Relaxed point defects in SnTaO3 (C2)

Each is one defect in a periodic cell, named by the atoms that it adds and removes. Nearby atoms may have rearranged, and its site needn't be the most stable one. Unless it was free, the lattice is the bulk crystal's, which may come from another functional.

One interstitial Ni atom (NiO36Sn12Ta12, charge +4), loosely relaxed in r2SCAN:
61
Lattice="6.9173 0 -6.8711 6.3394 -4.5923 6.8472 -5.3027 -9.1845 0.0096" pbc="T T T"
Sn 1.676 -9.2 -6.731
O 1.914 -8.942 -4.607
O 1.384 -6.145 -4.582
O 4.036 -1.633 -4.575
O 4.547 -7.972 -4.506
O 4.579 -4.283 -4.355
O 7.158 -3.313 -4.226
Ta 6.132 -7.655 -3.457
Ta 3.516 -9.188 -3.377
Ta 0.855 -7.679 -3.417
Ta 0.82 -4.589 -3.428
Ta 3.447 -3.097 -3.29
Ta 6.144 -4.584 -3.237
Ta 8.797 -3.031 -3.197
O -0.281 -8.86 -2.27
O 7.702 -8.122 -2.313
O 2.394 -8.036 -2.289
O 0.323 -6.159 -2.257
O 10.425 -3.562 -2.296
O 5.125 -8.918 -2.235
O 5.667 -6.218 -2.174
O 3.024 -1.481 -2.246
O 3.046 -10.676 -2.12
O 2.332 -4.278 -2.149
O 7.739 -4.296 -1.948
O 4.937 -3.601 -1.899
Sn 5.498 -9.288 -0.098
Sn 8.16 -5.36 -0.089
Sn 8.028 -10.859 -0.024
Sn -0.162 -8.939 -0.019
Sn 5.452 -6.357 0.02
Sn 10.87 -6.316 0.025
Sn -0.036 -6.032 -0.017
Ni 5.008 -3.822 -0.019
Sn 2.662 -1.384 0.023
Sn 2.426 -4.293 0.141
Sn 2.654 -9.632 0.285
O 5.426 -3.757 1.829
O 8.271 -4.417 1.877
O 2.126 -10.844 1.981
O 4.802 -6.357 2.141
O 5.683 -12.65 2.223
O 5.599 -8.985 2.169
O 0.201 -8.911 2.231
O 2.897 -8.391 2.158
O 2.744 -4.336 2.302
O -2.88 -10.768 2.403
O 8.253 -7.948 2.405
O -0.213 -6.056 2.406
Ta 1.77 -12.473 3.02
Ta 4.432 -7.871 3.336
Ta 4.379 -4.776 3.344
Ta 9.859 -4.583 3.269
Ta 1.71 -9.371 3.468
O 3.327 -12.595 4.156
O 6.086 -4.472 4.205
O 1.196 -10.989 4.347
O 3.372 -9.095 4.55
O 5.964 -8.108 4.5
O 3.891 -6.315 4.471
Sn 3.687 -9.227 6.749

One interstitial Ni atom (NiO36Sn12Ta12), loosely relaxed in r2SCAN:
61
Lattice="6.9173 0 -6.8711 6.3394 -4.5923 6.8472 -5.3027 -9.1845 0.0096" pbc="T T T"
O 1.846 -8.965 -4.614
O 1.37 -6.159 -4.566
O 4.519 -8.018 -4.547
O 4.522 -4.34 -4.491
O 7.129 -3.418 -4.489
O 4.03 -1.603 -4.535
Ta 3.477 -0.007 -3.456
Ta 3.459 -9.196 -3.445
Ta 0.816 -7.69 -3.441
Ta 6.109 -7.734 -3.444
Ta 0.81 -4.595 -3.42
Ta 6.124 -4.636 -3.368
Ta 8.753 -3.113 -3.446
Ta 3.47 -3.118 -3.348
O 10.367 -3.442 -2.392
O 2.892 -10.773 -2.309
O 5.072 -8.998 -2.285
O -0.227 -8.942 -2.27
O 7.697 -8.067 -2.338
O 2.4 -8.021 -2.341
O 0.275 -6.173 -2.286
O 5.571 -6.231 -2.272
O 7.757 -4.402 -2.262
O 2.421 -4.385 -2.228
O 2.985 -1.564 -2.247
O 5.046 -3.526 -2.088
Sn 7.978 -10.788 -0.05
Sn 2.635 -10.739 -0.028
Sn 5.32 -9.268 -0.016
Sn 0.046 -9.122 -0.008
Sn 10.57 -9.14 -0.019
Sn 5.246 -6.264 -0.015
Sn -0.041 -6.088 0.01
Sn 10.587 -6.088 -0.001
Sn 2.657 -4.631 0.007
Sn 7.865 -4.607 -0.022
Ni 5.221 -3.671 -0.003
Sn 2.808 -1.588 0.028
Sn 0.072 -0.059 0.004
O 5.524 -3.55 2.076
O 2.317 -10.808 2.226
O 2.82 -4.41 2.242
O 8.188 -4.426 2.211
O 5.559 -12.602 2.302
O -2.891 -10.782 2.307
O 0.221 -8.982 2.253
O 5.547 -8.992 2.255
O 2.905 -8.099 2.31
O -0.251 -6.169 2.338
O 5.006 -6.25 2.253
O 8.234 -7.965 2.392
Ta 1.819 -12.357 3.333
Ta 1.825 -9.244 3.43
Ta 4.476 -7.758 3.421
Ta 4.452 -4.663 3.362
O 3.391 -12.606 4.45
O 1.27 -10.836 4.513
O 6.065 -8.037 4.533
O 3.908 -6.202 4.513
O 6.064 -4.386 4.463
O 3.445 -9.024 4.595

One interstitial Ni atom (NiO36Sn12Ta12, charge +1, atomic moments summing to 1 μB), loosely relaxed in r2SCAN:
61
Lattice="6.9173 0 -6.8711 6.3394 -4.5923 6.8472 -5.3027 -9.1845 0.0096" pbc="T T T"
Sn 1.641 -9.161 -6.837
O 1.849 -8.928 -4.619
O 1.36 -6.127 -4.571
O 4.522 -7.993 -4.538
O 4.531 -4.318 -4.49
O 7.132 -3.396 -4.49
O 4.037 -1.582 -4.548
Ta 3.457 -9.165 -3.432
Ta 0.818 -7.657 -3.441
Ta 6.114 -7.715 -3.443
Ta 6.131 -4.62 -3.375
Ta 3.476 -3.1 -3.358
Ta 8.753 -3.08 -3.448
O 10.364 -3.423 -2.392
O 2.893 -10.745 -2.301
O 5.069 -8.971 -2.271
O -0.23 -8.902 -2.262
O 7.693 -8.072 -2.328
O 2.394 -7.996 -2.335
O 5.598 -6.212 -2.261
O 0.286 -6.141 -2.276
O 7.759 -4.369 -2.255
O 2.417 -4.348 -2.227
O 3.004 -1.543 -2.248
O 5.05 -3.515 -2.086
Sn 7.971 -10.753 -0.06
Sn 2.613 -10.736 -0.028
Sn 5.294 -9.271 -0.016
Sn 0.008 -9.087 -0.005
Sn 5.378 -6.293 -0.001
Sn 0.018 -6.055 0.001
Sn 10.631 -6.117 0.016
Sn 7.977 -4.612 -0.034
Sn 2.632 -4.53 0.01
Ni 5.223 -3.72 -0.013
Sn 2.701 -1.487 0.016
O 5.531 -3.562 2.066
O 2.298 -10.808 2.218
O 0.22 -8.964 2.249
O 5.55 -8.966 2.234
O 4.984 -6.239 2.239
O 2.821 -4.373 2.235
O 8.201 -4.411 2.198
O 5.569 -12.583 2.297
O -2.907 -10.745 2.301
O 2.899 -8.111 2.302
O -0.238 -6.152 2.336
O 8.237 -7.932 2.388
Ta 1.816 -12.36 3.327
Ta 4.523 -13.761 3.4
Ta 1.816 -9.244 3.433
Ta 7.151 -9.156 3.423
Ta 4.463 -7.746 3.402
Ta 4.439 -4.654 3.369
O 3.386 -12.6 4.448
O 1.273 -10.836 4.518
O 6.047 -8.026 4.525
O 3.901 -6.19 4.509
O 6.055 -4.374 4.462
O 3.438 -9.01 4.599
Sn 3.67 -9.15 6.819

One interstitial Ni atom (NiO36Sn12Ta12, charge +3, atomic moments summing to 0.9 μB), loosely relaxed in r2SCAN:
61
Lattice="6.9173 0 -6.8711 6.3394 -4.5923 6.8472 -5.3027 -9.1845 0.0096" pbc="T T T"
O 1.916 -8.976 -4.613
O 1.395 -6.175 -4.588
O 4.01 -1.627 -4.589
O 4.543 -7.994 -4.531
O 4.559 -4.294 -4.412
O 7.17 -3.326 -4.261
Ta 6.119 -7.648 -3.472
Ta 3.523 -9.222 -3.398
Ta 0.856 -7.713 -3.42
Ta 0.826 -4.613 -3.428
Ta 6.123 -4.562 -3.265
Ta 3.444 -3.092 -3.313
Ta 8.8 -3.075 -3.203
O -0.273 -8.898 -2.277
O 5.128 -8.927 -2.26
O 2.407 -8.063 -2.301
O 7.695 -8.074 -2.318
O 0.326 -6.19 -2.273
O 10.434 -3.559 -2.283
O 2.991 -1.493 -2.267
O 5.618 -6.198 -2.215
O 2.357 -4.308 -2.173
O 3.046 -10.707 -2.147
O 7.728 -4.327 -1.979
O 4.97 -3.509 -1.991
Sn 5.529 -9.165 -0.092
Sn 8.015 -5.394 -0.06
Sn 8.026 -10.859 0.011
Sn -0.162 -8.945 -0.02
Sn 5.216 -6.292 -0.019
Sn 10.808 -6.265 -0.001
Sn -0.077 -6.018 0
Ni 4.963 -3.725 -0.013
Sn -5.186 -9.225 0.097
Sn 2.505 -4.544 0.119
Sn 2.742 -1.544 0.06
Sn 2.696 -9.618 0.296
O 8.238 -4.417 1.907
O 5.435 -3.661 1.91
O 2.18 -10.807 2.014
O 5.673 -12.659 2.229
O 5.59 -9.007 2.199
O 0.214 -8.9 2.236
O 2.912 -8.336 2.176
O 4.882 -6.339 2.192
O 2.764 -4.386 2.32
O -2.851 -10.806 2.392
O 8.241 -7.978 2.382
O -0.236 -6.056 2.374
Ta 1.772 -12.43 3.05
Ta 9.839 -4.582 3.279
Ta 4.456 -7.856 3.365
Ta 4.422 -4.75 3.358
Ta 1.726 -9.33 3.481
O 3.351 -12.567 4.177
O 6.118 -4.451 4.261
O 1.2 -10.947 4.355
O 5.994 -8.118 4.514
O 3.922 -6.297 4.496
O 3.375 -9.06 4.571
Sn 3.66 -9.193 6.819

One interstitial Co atom (CoO36Sn12Ta12, charge +3, atomic moments summing to 1.9 μB), loosely relaxed in r2SCAN:
61
Lattice="6.9173 0 -6.8711 6.3394 -4.5923 6.8472 -5.3027 -9.1845 0.0096" pbc="T T T"
O 4.51 -8.26 -4.687
O 7.075 -3.595 -4.652
O 1.806 -8.883 -4.626
O 1.348 -6.047 -4.542
O 4.096 -1.641 -4.466
O 4.46 -4.345 -4.365
Ta 8.703 -3.17 -3.719
Ta 6.072 -7.849 -3.473
Ta 0.793 -7.592 -3.469
Ta 3.339 -9.259 -3.368
Ta 6.106 -4.729 -3.39
Ta 3.524 -0.044 -3.402
Ta 0.775 -4.516 -3.324
Ta 3.506 -3.126 -3.105
O 10.324 -3.383 -2.645
O 2.814 -10.869 -2.45
O 7.819 -4.452 -2.393
O 4.977 -9.028 -2.299
O 7.618 -8.151 -2.345
O 2.386 -7.986 -2.331
O 5.565 -6.321 -2.299
O -0.177 -8.874 -2.242
O 0.27 -6.128 -2.233
O 3.123 -1.523 -2.116
O 2.389 -4.335 -1.956
O 5.147 -3.588 -2.014
Sn 7.866 -10.657 -0.068
Sn 0.239 -9.043 -0.089
Sn 8.117 -4.681 -0.119
Sn 7.783 -13.596 0.018
Sn 2.637 -10.816 0.016
Sn 10.473 -9.159 -0.045
Sn 5.372 -6.346 -0.034
Sn -0.214 -6.145 0.019
Sn 2.569 -5.37 -0.018
Co 5.725 -3.71 -0.024
Sn 5.247 -9.264 0.067
Sn 10.685 -6.212 0.213
Sn -2.604 -9.615 0.349
O 2.888 -4.355 1.925
O 5.662 -3.576 2.043
O 2.234 -1.579 2.088
O 2.366 -10.827 2.218
O 0.243 -9.025 2.217
O 4.982 -6.251 2.179
O 8.284 -4.427 2.212
O 5.574 -12.599 2.315
O 5.561 -8.939 2.282
O 2.896 -8.113 2.308
O -0.377 -6.28 2.277
O 8.261 -7.891 2.619
Ta 4.479 -4.627 3.266
Ta 1.888 -12.396 3.351
Ta 1.82 -9.275 3.417
Ta 4.432 -7.689 3.439
O 3.891 -6.112 4.446
O 6.035 -4.359 4.45
O 3.416 -12.661 4.519
O 1.333 -10.856 4.529
O 5.98 -7.998 4.593
O 3.39 -8.947 4.65

One interstitial Co atom (CoO36Sn12Ta12, charge +1, atomic moments summing to 1.9 μB), loosely relaxed in r2SCAN:
61
Lattice="6.9173 0 -6.8711 6.3394 -4.5923 6.8472 -5.3027 -9.1845 0.0096" pbc="T T T"
Sn 1.603 -9.158 -6.835
O 1.847 -8.932 -4.619
O 1.362 -6.132 -4.577
O 4.034 -1.578 -4.553
O 4.525 -8.007 -4.545
O 4.529 -4.323 -4.507
O 7.137 -3.402 -4.498
Ta 8.755 -3.087 -3.452
Ta 3.456 -9.172 -3.433
Ta 0.817 -7.659 -3.44
Ta 6.114 -7.718 -3.447
Ta 6.131 -4.622 -3.383
Ta 3.477 -3.1 -3.37
O 10.366 -3.424 -2.388
O 2.901 -10.75 -2.3
O 5.068 -8.974 -2.271
O -0.227 -8.905 -2.262
O 7.688 -8.072 -2.328
O 2.396 -7.999 -2.336
O 5.586 -6.215 -2.275
O 0.289 -6.142 -2.28
O 7.763 -4.378 -2.263
O 2.995 -1.546 -2.253
O 2.418 -4.346 -2.236
O 5.052 -3.504 -2.122
Sn 7.989 -10.754 -0.051
Sn 2.624 -10.698 -0.022
Sn 5.306 -9.288 -0.019
Sn 0.014 -9.072 -0.005
Sn 10.596 -9.136 -0.045
Sn 5.314 -6.314 -0.011
Sn 10.606 -6.122 0.01
Sn 0.011 -6.047 0.001
Sn 7.969 -4.574 -0.034
Sn 2.622 -4.513 0.007
Co 5.278 -3.763 -0.012
Sn 2.666 -1.459 0.008
O 5.542 -3.552 2.107
O 2.309 -10.806 2.231
O 0.225 -8.965 2.248
O 5.548 -8.968 2.231
O 4.985 -6.24 2.248
O 2.829 -4.377 2.238
O 8.201 -4.403 2.207
O 5.568 -12.583 2.298
O -2.915 -10.75 2.292
O 2.902 -8.109 2.305
O -0.24 -6.157 2.328
O 8.236 -7.939 2.374
Ta 1.821 -12.356 3.347
Ta 4.522 -13.761 3.402
Ta 1.819 -9.242 3.436
Ta 7.152 -9.157 3.415
Ta 4.467 -7.746 3.409
Ta 4.448 -4.653 3.379
O 3.395 -12.603 4.465
O 1.275 -10.831 4.53
O 6.053 -8.029 4.524
O 3.904 -6.192 4.521
O 6.064 -4.381 4.485
O 3.438 -9.006 4.604

One interstitial Co atom (CoO36Sn12Ta12, charge -1), loosely relaxed in r2SCAN:
61
Lattice="6.9173 0 -6.8711 6.3394 -4.5923 6.8472 -5.3027 -9.1845 0.0096" pbc="T T T"
O 1.851 -8.967 -4.61
O 4.517 -8.007 -4.553
O 1.391 -6.15 -4.553
O 4.521 -4.325 -4.47
O 7.115 -3.398 -4.479
O 4.035 -1.597 -4.521
Ta 6.111 -7.729 -3.456
Ta -1.822 -9.184 -3.444
Ta 3.466 -9.194 -3.445
Ta 0.825 -7.683 -3.446
Ta 0.81 -4.59 -3.419
Ta 6.122 -4.633 -3.36
Ta 8.749 -3.107 -3.444
Ta 3.469 -3.11 -3.331
O 10.368 -3.44 -2.4
O 2.883 -10.764 -2.314
O 5.08 -8.999 -2.299
O -0.215 -8.94 -2.278
O 7.699 -8.057 -2.346
O 2.41 -8.008 -2.346
O 0.27 -6.171 -2.292
O 5.557 -6.236 -2.284
O 7.754 -4.399 -2.267
O 2.419 -4.387 -2.225
O 3.008 -1.553 -2.235
O 5.038 -3.543 -2.059
Sn 8.003 -10.819 -0.061
Sn 2.663 -10.73 -0.025
Sn 5.363 -9.266 -0.022
Sn 0.12 -9.098 -0.016
Sn 10.537 -9.117 -0.02
Sn 5.137 -6.269 -0.032
Sn -0.07 -6.059 0.002
Sn 10.547 -6.029 0.001
Sn 2.674 -4.663 0.007
Sn 7.764 -4.616 -0.021
Co 5.202 -3.676 0.013
Sn 0.14 -0.135 0.008
Sn 2.966 -1.634 0.051
O 5.511 -3.566 2.047
O 2.306 -10.81 2.223
O 8.183 -4.438 2.22
O 5.557 -12.585 2.308
O -2.863 -10.782 2.328
O 0.221 -8.983 2.251
O 5.545 -9.005 2.267
O 2.903 -8.108 2.309
O 5.003 -6.264 2.254
O -0.24 -6.159 2.344
O 2.796 -4.424 2.251
O 8.227 -7.938 2.412
Ta 1.811 -12.366 3.32
Ta 1.82 -9.249 3.434
Ta 4.471 -7.766 3.424
Ta 4.438 -4.674 3.351
O 3.388 -12.588 4.437
O 6.051 -4.387 4.434
O 1.254 -10.841 4.5
O 6.062 -8.033 4.536
O 3.881 -6.209 4.493
O 3.442 -9.041 4.59

One interstitial Co atom (CoO36Sn12Ta12, atomic moments summing to 1.2 μB), loosely relaxed in r2SCAN:
61
Lattice="6.9173 0 -6.8711 6.3394 -4.5923 6.8472 -5.3027 -9.1845 0.0096" pbc="T T T"
O 1.847 -8.938 -4.601
O 1.371 -6.131 -4.559
O 4.518 -7.998 -4.546
O 4.524 -4.321 -4.512
O 7.134 -3.392 -4.502
O 4.031 -1.575 -4.548
Ta 6.113 -7.715 -3.454
Ta 3.458 -9.172 -3.431
Ta 0.822 -7.661 -3.433
Ta 6.126 -4.615 -3.39
Ta 3.476 -3.095 -3.372
Ta 8.752 -3.083 -3.447
O 10.364 -3.42 -2.387
O 2.893 -10.746 -2.299
O 5.075 -8.973 -2.283
O -0.222 -8.912 -2.267
O 7.696 -8.056 -2.339
O 2.404 -7.992 -2.328
O 5.58 -6.211 -2.288
O 0.284 -6.141 -2.278
O 7.75 -4.372 -2.27
O 3.004 -1.545 -2.257
O 2.417 -4.346 -2.239
O 5.047 -3.5 -2.138
Sn 7.997 -10.782 -0.047
Sn 2.675 -10.716 -0.013
Sn 5.335 -9.257 -0.02
Sn 0.055 -9.11 -0.009
Sn 10.577 -9.129 -0.041
Sn 5.275 -6.282 -0.016
Sn -0.001 -6.076 -0.002
Sn 10.596 -6.093 0.006
Sn 7.924 -4.586 -0.033
Sn 2.625 -4.535 0.007
Co 5.177 -3.759 0.002
Sn 2.762 -1.507 0.017
Sn 0.034 -0.03 0.019
O 5.527 -3.533 2.109
O 2.316 -10.802 2.232
O 0.22 -8.971 2.249
O 5.544 -8.976 2.248
O 2.815 -4.388 2.25
O 8.196 -4.404 2.214
O 5.566 -12.571 2.307
O -2.893 -10.751 2.314
O 2.899 -8.092 2.303
O -0.238 -6.153 2.324
O 5.002 -6.236 2.255
O 8.228 -7.936 2.375
Ta 1.814 -12.352 3.345
Ta 4.52 -13.759 3.402
Ta 1.82 -9.236 3.429
Ta 7.152 -9.157 3.421
Ta 4.469 -7.743 3.411
Ta 4.444 -4.649 3.372
O 3.391 -12.598 4.463
O 1.272 -10.823 4.519
O 6.055 -8.018 4.528
O 3.892 -6.19 4.508
O 6.06 -4.379 4.472
O 3.445 -9.018 4.587

One interstitial Co atom (CoO36Sn12Ta12, charge +2, atomic moments summing to 2.7 μB), loosely relaxed in r2SCAN:
61
Lattice="6.9173 0 -6.8711 6.3394 -4.5923 6.8472 -5.3027 -9.1845 0.0096" pbc="T T T"
Sn 1.602 -9.151 -6.822
O 1.851 -8.926 -4.628
O 1.357 -6.128 -4.579
O 4.53 -8.007 -4.537
O 4.539 -4.312 -4.464
O 7.144 -3.414 -4.493
O 4.043 -1.589 -4.547
Ta -1.803 -9.174 -3.453
Ta 3.456 -9.168 -3.435
Ta 0.82 -7.655 -3.436
Ta 6.113 -7.727 -3.428
Ta 6.145 -4.632 -3.377
Ta 8.759 -3.078 -3.445
Ta 3.474 -3.1 -3.346
O 10.37 -3.428 -2.396
O 2.896 -10.749 -2.296
O 5.064 -8.979 -2.258
O -0.229 -8.897 -2.256
O 7.691 -8.084 -2.32
O 2.394 -8.001 -2.336
O 5.596 -6.217 -2.251
O 0.285 -6.14 -2.274
O 7.767 -4.369 -2.251
O 2.415 -4.349 -2.22
O 3.009 -1.543 -2.24
O 5.067 -3.516 -2.045
Sn 7.971 -10.755 -0.063
Sn 2.582 -10.706 -0.033
Sn 5.279 -9.348 -0.018
Sn -0.012 -9.106 0.001
Sn 5.359 -6.339 -0.007
Sn -0.035 -6.09 -0.008
Sn 10.646 -6.135 0.023
Sn 8.023 -4.592 -0.038
Sn 2.518 -4.462 0.018
Co 5.306 -3.645 -0.004
Sn 2.667 -1.428 0.014
O 5.537 -3.548 2.039
O 2.298 -10.806 2.214
O 0.221 -8.961 2.247
O 5.554 -8.964 2.219
O 4.978 -6.237 2.222
O 2.834 -4.359 2.221
O 8.216 -4.404 2.189
O 5.58 -12.594 2.29
O -2.92 -10.746 2.288
O 2.905 -8.118 2.298
O -0.243 -6.16 2.342
O 8.246 -7.932 2.394
Ta 1.836 -12.357 3.333
Ta 1.815 -9.245 3.427
Ta 7.149 -9.159 3.414
Ta 4.466 -7.745 3.398
Ta 4.445 -4.654 3.362
O 3.395 -12.603 4.448
O 6.061 -4.371 4.445
O 1.287 -10.837 4.523
O 6.047 -8.03 4.519
O 3.912 -6.183 4.505
O 3.439 -8.998 4.604
Sn 3.652 -9.15 6.805

One interstitial Co atom (CoO36Sn12Ta12, charge +4, atomic moments summing to 2.8 μB), loosely relaxed in r2SCAN:
61
Lattice="6.9173 0 -6.8711 6.3394 -4.5923 6.8472 -5.3027 -9.1845 0.0096" pbc="T T T"
O 4.518 -8.259 -4.679
O 1.817 -8.861 -4.63
O 7.067 -3.608 -4.632
O 1.349 -6.024 -4.54
O 4.114 -1.645 -4.449
O 4.46 -4.327 -4.289
Ta 8.691 -3.156 -3.704
Ta 6.076 -7.857 -3.46
Ta 0.8 -7.574 -3.473
Ta -1.762 -9.216 -3.405
Ta 3.338 -9.245 -3.363
Ta 6.105 -4.742 -3.371
Ta 0.768 -4.508 -3.314
Ta 3.482 -3.112 -3.071
O 10.314 -3.393 -2.648
O 2.809 -10.856 -2.436
O 4.974 -9.027 -2.286
O 7.624 -8.179 -2.342
O 2.381 -7.977 -2.326
O 5.582 -6.329 -2.269
O 7.785 -4.415 -2.342
O -0.182 -8.849 -2.244
O 0.272 -6.117 -2.224
O 3.141 -1.495 -2.103
O 2.376 -4.32 -1.93
O 5.133 -3.595 -1.899
Sn 7.883 -10.677 -0.094
Sn 10.481 -9.195 -0.098
Sn 0.256 -9.044 -0.097
Sn 8.186 -4.68 -0.113
Sn 7.822 -13.604 0.03
Sn 2.677 -10.811 -0.014
Sn 5.413 -6.391 -0.029
Sn -0.218 -6.172 0.019
Sn 2.594 -5.371 -0.019
Co 5.581 -3.601 -0.011
Sn 5.279 -9.299 0.066
Sn 10.763 -6.273 0.265
Sn -2.577 -9.615 0.366
O 2.868 -4.347 1.918
O 5.632 -3.587 1.935
O 2.224 -1.574 2.102
O 2.343 -10.844 2.184
O 0.238 -9.02 2.208
O 4.963 -6.26 2.153
O 8.293 -4.432 2.183
O 5.585 -12.592 2.301
O 5.568 -8.936 2.273
O 2.899 -8.145 2.283
O -0.374 -6.27 2.303
O 8.257 -7.851 2.657
Ta 4.447 -4.648 3.247
Ta 1.89 -12.406 3.317
Ta 1.812 -9.293 3.395
Ta 4.423 -7.703 3.421
O 3.865 -6.112 4.41
O 6.017 -4.359 4.382
O 3.403 -12.648 4.482
O 1.33 -10.878 4.506
O 3.386 -8.961 4.634
O 5.958 -7.996 4.592
